Relaxed structures from a DFT study of the aqueous equilibrium [Fe(NO3)2(H2O)4]⁺ + NO3⁻ ⇌ [Fe(NO3)3(H2O)2] + 2 H2O; ligand, in any protonation state: nitrate

They can include metastable forms and fragments. Learned potentials proposed many of the starting structures.

A dissolved species (1 Fe, 4 H, 3 N and 11 O atoms, sextet), relaxed in B3LYP-D4 in a continuum of water:
19
pbc="F F F"
Fe 0.038 -0.029 0.04
O -0.604 1.325 1.536
N -0.06 2.375 1.038
O 0.572 2.166 -0.034
O -0.155 3.46 1.562
O 0.165 -1.722 -1.249
N 0.869 -1.147 -2.15
O 1.156 0.057 -1.882
O 1.22 -1.709 -3.158
O -2.16 -0.657 0.133
N -2.446 0.112 -0.824
O -1.444 0.766 -1.281
O -3.558 0.234 -1.282
O 2.02 -0.134 0.706
O -0.044 -1.462 1.61
H 2.154 -0.08 1.668
H 2.63 0.51 0.307
H -0.921 -1.853 1.761
H 0.566 -2.212 1.5

A dissolved species (1 Fe, 6 H, 3 N and 12 O atoms, sextet), relaxed in B3LYP-D4 in a continuum of water:
22
pbc="F F F"
Fe -0.249 0.029 -0.12
O -0.426 1.553 -1.579
N -1.25 1.005 -2.399
O -1.612 1.578 -3.404
O -1.631 -0.14 -2.067
O 0.582 -0.956 1.5
N 1.501 -0.657 2.357
O 2.14 -1.576 2.85
O 1.69 0.528 2.664
O 1.021 -0.95 -1.539
N 2.096 -0.289 -1.325
O 1.992 0.589 -0.43
O 3.116 -0.507 -1.942
O -0.015 1.798 1.062
O -2.166 0.358 0.655
O -1.111 -1.975 -0.144
H 0.653 1.576 1.757
H 0.351 2.545 0.558
H -2.197 0.882 1.473
H -2.693 -0.446 0.803
H -0.542 -2.619 0.31
H -1.25 -2.327 -1.04

A dissolved species (1 Fe, 2 H, 3 N and 10 O atoms, sextet), relaxed in B3LYP-D4 in a continuum of water:
16
pbc="F F F"
Fe -0.097 -0.046 0.031
O -1.135 -1.58 -0.982
N -0.127 -2.37 -1.041
O 0.916 -1.889 -0.492
O -0.17 -3.45 -1.564
O 1.946 0.704 0.011
N 1.823 1.09 -1.193
O 0.661 0.846 -1.69
O 2.696 1.632 -1.817
O -0.474 1.912 0.878
N -1.691 1.9 0.507
O -2.016 0.826 -0.113
O -2.461 2.798 0.712
O -0.149 -0.742 1.923
H -0.109 -0.113 2.666
H 0.388 -1.519 2.165

A dissolved species (1 Fe, 4 H, 3 N and 11 O atoms, sextet), relaxed in B3LYP-D4 in a continuum of water:
19
pbc="F F F"
Fe 0.071 -0.123 0.243
O -1.85 0.818 0.668
N -1.367 1.537 1.6
O -0.118 1.352 1.791
O -2.021 2.318 2.243
O 2.101 0.063 0.873
N 2.542 -0.857 0.102
O 1.639 -1.394 -0.612
O 3.703 -1.177 0.061
O 0.433 1.289 -1.13
N -0.296 1.715 -2.121
O -1.279 1.058 -2.476
O 0.046 2.757 -2.658
O -0.274 -1.537 1.697
O -1.145 -1.234 -1.009
H 0.299 -1.518 2.483
H -0.343 -2.468 1.42
H -1.425 -0.613 -1.722
H -0.716 -1.986 -1.453

A dissolved species (1 Fe, 6 H, 3 N and 12 O atoms, sextet), relaxed in B3LYP-D4 in a continuum of water:
22
pbc="F F F"
Fe 0.13 -0.179 0.013
O -1.604 -1.471 -0.109
N -1.028 -2.512 0.352
O 0.189 -2.328 0.65
O -1.597 -3.568 0.488
O -1.426 1.078 -0.733
N -2.13 0.983 -1.804
O -1.74 0.258 -2.736
O -3.167 1.633 -1.871
O -0.448 0.246 1.89
N 0.12 0.932 2.835
O 1.002 1.747 2.547
O -0.265 0.737 3.978
O 1.077 1.706 -0.175
O 2.126 -0.569 0.558
O 0.575 -0.742 -1.899
H -0.17 -0.432 -2.476
H 2.438 -1.486 0.473
H 0.491 2.354 -0.604
H 1.408 -0.409 -2.276
H 1.213 2.025 0.747
H 2.804 -0.004 0.149

A dissolved species (1 Fe, 6 H, 3 N and 12 O atoms, sextet), relaxed in B3LYP-D4 in a continuum of water:
22
pbc="F F F"
Fe -0.37 -0.033 -0.016
O -0.077 -1.017 1.708
N 0.873 -0.976 2.593
O 1.719 -0.079 2.537
O 0.873 -1.845 3.452
O -1.772 1.359 1.045
N -2.781 0.639 0.791
O -2.501 -0.412 0.124
O -3.903 0.91 1.143
O 1.555 -0.655 -0.641
N 2.365 -0.081 -1.459
O 1.936 0.77 -2.254
O 3.544 -0.414 -1.426
O -0.7 -1.895 -0.986
O 0.862 1.585 0.56
O -0.688 1.016 -1.748
H -1.308 0.607 -2.377
H 0.382 2.371 0.874
H -1.56 -2.028 -1.421
H 1.376 1.248 1.33
H -0.018 -2.134 -1.637
H 0.194 1.064 -2.195

A dissolved species (1 Fe, 4 H, 3 N and 11 O atoms, sextet), relaxed in B3LYP-D4 in a continuum of water:
19
pbc="F F F"
Fe 0.136 0.184 -0.393
O -0.148 2.035 0.282
N -0.391 2.476 1.488
O -0.947 3.557 1.583
O -0.042 1.795 2.453
O -1.622 -0.514 0.615
N -2.373 -0.281 -0.391
O -1.744 0.21 -1.39
O -3.555 -0.5 -0.399
O 0.503 -1.65 -1.097
N 0.611 -2.803 -0.497
O 0.408 -3.802 -1.166
O 0.923 -2.829 0.696
O 1.166 0.944 -1.955
O 1.343 -0.198 1.175
H 1.057 0.304 1.97
H 1.345 -1.163 1.374
H 1.807 0.388 -2.433
H 1.524 1.849 -1.917

A dissolved species (1 Fe, 6 H, 3 N and 12 O atoms, sextet), relaxed in B3LYP-D4 in a continuum of water:
22
pbc="F F F"
Fe -0.388 -0.078 -0.065
O -0.168 -1.104 1.648
N 0.776 -1.146 2.538
O 1.635 -0.258 2.557
O 0.758 -2.076 3.329
O -1.829 1.33 0.848
N -2.827 0.567 0.664
O -2.53 -0.527 0.088
O -3.95 0.851 1.004
O 1.551 -0.684 -0.64
N 2.405 -0.084 -1.392
O 3.585 -0.394 -1.282
O 2.013 0.766 -2.208
O -0.688 -1.888 -1.126
O 0.838 1.499 0.66
O -0.625 0.985 -1.803
H 0.287 1.067 -2.186
H 0.346 2.264 1.002
H -1.537 -1.994 -1.59
H 1.314 1.111 1.43
H 0.01 -2.094 -1.771
H -0.975 1.887 -1.703

A dissolved species with 12 outer waters (1 Fe, 28 H, 3 N and 23 O atoms, sextet), relaxed in B3LYP-D4 in a continuum of water:
55
pbc="F F F"
Fe 1.46 -0.703 0.368
O 1.18 0.386 2.273
N 2.351 0.105 2.69
O 3.03 -0.594 1.875
O 2.774 0.47 3.759
O 2.961 -2.038 -0.452
N 2.361 -2.185 -1.564
O 1.27 -1.539 -1.647
O 2.79 -2.875 -2.458
O 2.175 0.998 -0.419
N 3.372 1.472 -0.572
O 3.491 2.698 -0.517
O 4.306 0.71 -0.778
O 0.692 -2.331 1.288
O -0.403 -0.036 -0.064
H -0.016 -2.085 1.972
H 0.244 -2.968 0.637
H -0.988 0.251 0.715
H -0.955 -0.66 -0.631
O -0.57 2.312 -1.587
H -0.054 2.983 -1.072
H -0.512 1.501 -1.036
O -0.96 -0.932 -4.047
H -1.637 -0.526 -4.609
H -0.285 -0.222 -3.897
O -1.774 -1.667 -1.601
H -2.738 -1.587 -1.534
H -1.536 -1.407 -2.536
O -1.925 0.753 1.885
H -1.496 1.599 2.141
H -2.794 0.986 1.459
O -1.123 -1.624 3.034
H -1.867 -2.243 3.083
H -1.505 -0.78 2.692
O 0.939 0.97 -3.478
H 0.439 1.551 -2.855
H 1.506 0.44 -2.895
O 0.889 4.004 0.005
H 1.776 3.61 -0.098
H 0.559 3.669 0.869
O -4.212 1.388 0.598
H -3.899 1.903 -0.191
H -4.637 0.597 0.233
O -3.235 2.888 -1.457
H -3.613 2.695 -2.329
H -2.266 2.695 -1.546
O 2.692 -3.767 2.699
H 2.279 -4.619 2.905
H 2.005 -3.277 2.2
O -0.172 2.876 2.354
H 0.465 2.16 2.542
H -0.184 3.427 3.152
O -0.491 -3.829 -0.485
H -1.13 -4.463 -0.126
H -1.029 -3.142 -0.948

A dissolved species with 12 outer waters (1 Fe, 28 H, 3 N and 23 O atoms, sextet), relaxed in B3LYP-D4 in a continuum of water:
55
pbc="F F F"
Fe -0.01 -0.708 -1.185
O -0.328 1.266 -0.683
N 0.3 2.219 -1.297
O 1.042 1.929 -2.231
O 0.115 3.37 -0.903
O 0.055 -2.6 -2.117
N 0.964 -2.364 -3.002
O 1.461 -1.215 -2.942
O 1.291 -3.205 -3.809
O -2.24 -0.628 -1.428
N -2.163 -0.222 -2.621
O -0.97 -0.1 -3.054
O -3.131 0.033 -3.303
O 1.779 -0.634 -0.309
O -0.62 -1.574 0.477
H 1.772 -0.405 0.674
H 2.489 -0.043 -0.708
H -1.566 -1.556 0.82
H -0.008 -1.993 1.16
O -2.378 1.283 1.316
H -1.813 1.369 0.525
H -2.71 0.358 1.295
O -4.384 -2.796 -0.605
H -3.754 -3.055 -1.321
H -4.769 -3.629 -0.293
O 1.027 -2.588 2.248
H 0.589 -2.846 3.073
H 1.511 -1.759 2.456
O 3.547 2.127 1.452
H 4.308 2.558 1.869
H 2.774 2.744 1.574
O 1.277 3.564 1.813
H 0.715 2.894 2.269
H 0.857 3.673 0.942
O -0.222 1.528 2.972
H -1.061 1.41 2.456
H -0.481 1.58 3.904
O 1.934 0.01 2.234
H 2.647 0.68 2.13
H 1.138 0.522 2.522
O -3.088 -1.428 1.314
H -3.614 -1.94 0.638
H -3.264 -1.845 2.171
O -4.443 3.131 1.202
H -3.706 2.479 1.251
H -4.25 3.77 1.904
O 3.646 1.065 -1.047
H 3.193 1.674 -1.653
H 3.678 1.538 -0.175
O 6.1 0.103 -1.944
H 6.611 0.864 -2.257
H 5.246 0.485 -1.639
O -2.671 -3.451 -2.676
H -2.698 -4.385 -2.932
H -1.726 -3.258 -2.528

A dissolved species with 12 outer waters (1 Fe, 30 H, 3 N and 24 O atoms, sextet), relaxed in B3LYP-D4 in a continuum of water:
58
pbc="F F F"
Fe -1.097 -0.202 0.66
O -2.787 -1.669 0.182
N -2.192 -2.648 0.712
O -1.047 -2.373 1.189
O -2.669 -3.764 0.766
O -2.846 1.022 -0.052
N -3.478 1.057 -1.148
O -3.072 0.412 -2.135
O -4.5 1.752 -1.222
O -2.217 -0.152 2.404
N -1.676 0.025 3.562
O -0.449 0.154 3.637
O -2.416 0.062 4.54
O -0.538 1.7 0.953
O 0.872 -0.592 0.972
O -0.73 -0.514 -1.309
H -1.549 -0.26 -1.809
H 1.226 -1.473 0.64
H -0.832 2.448 0.353
H 0.035 0.057 -1.682
H 0.312 1.971 1.413
H 1.527 0.084 0.641
O 1.524 -1.976 4.114
H 2.356 -1.536 3.879
H 0.838 -1.304 3.941
O -0.046 -3.201 -1.783
H 0.222 -3.313 -2.708
H -0.339 -2.266 -1.712
O 1.095 1.003 -2.277
H 1.668 0.508 -2.913
H 0.52 1.644 -2.762
O 3.882 -1.284 -1.023
H 4.783 -1.624 -0.918
H 3.286 -1.941 -0.588
O -1.249 3.694 -0.62
H -0.696 4.475 -0.466
H -2.178 3.971 -0.395
O -0.872 2.669 -3.169
H -1.054 3.066 -2.284
H -1.599 2.041 -3.303
O 1.924 -2.847 0.068
H 1.265 -3.105 -0.624
H 1.742 -3.417 0.854
O 2.725 1.046 -0.085
H 3.312 0.301 -0.353
H 2.184 1.231 -0.889
O 1.012 -4.077 2.363
H 1.234 -3.367 3.012
H 0.13 -3.815 2.046
O 1.742 2.48 2.031
H 1.918 2.053 2.883
H 2.31 2.009 1.381
O -3.822 4.239 0.027
H -4.226 4.964 -0.475
H -4.237 3.427 -0.327
O 2.916 -0.576 -3.532
H 3.297 -0.907 -2.684
H 2.56 -1.362 -3.973
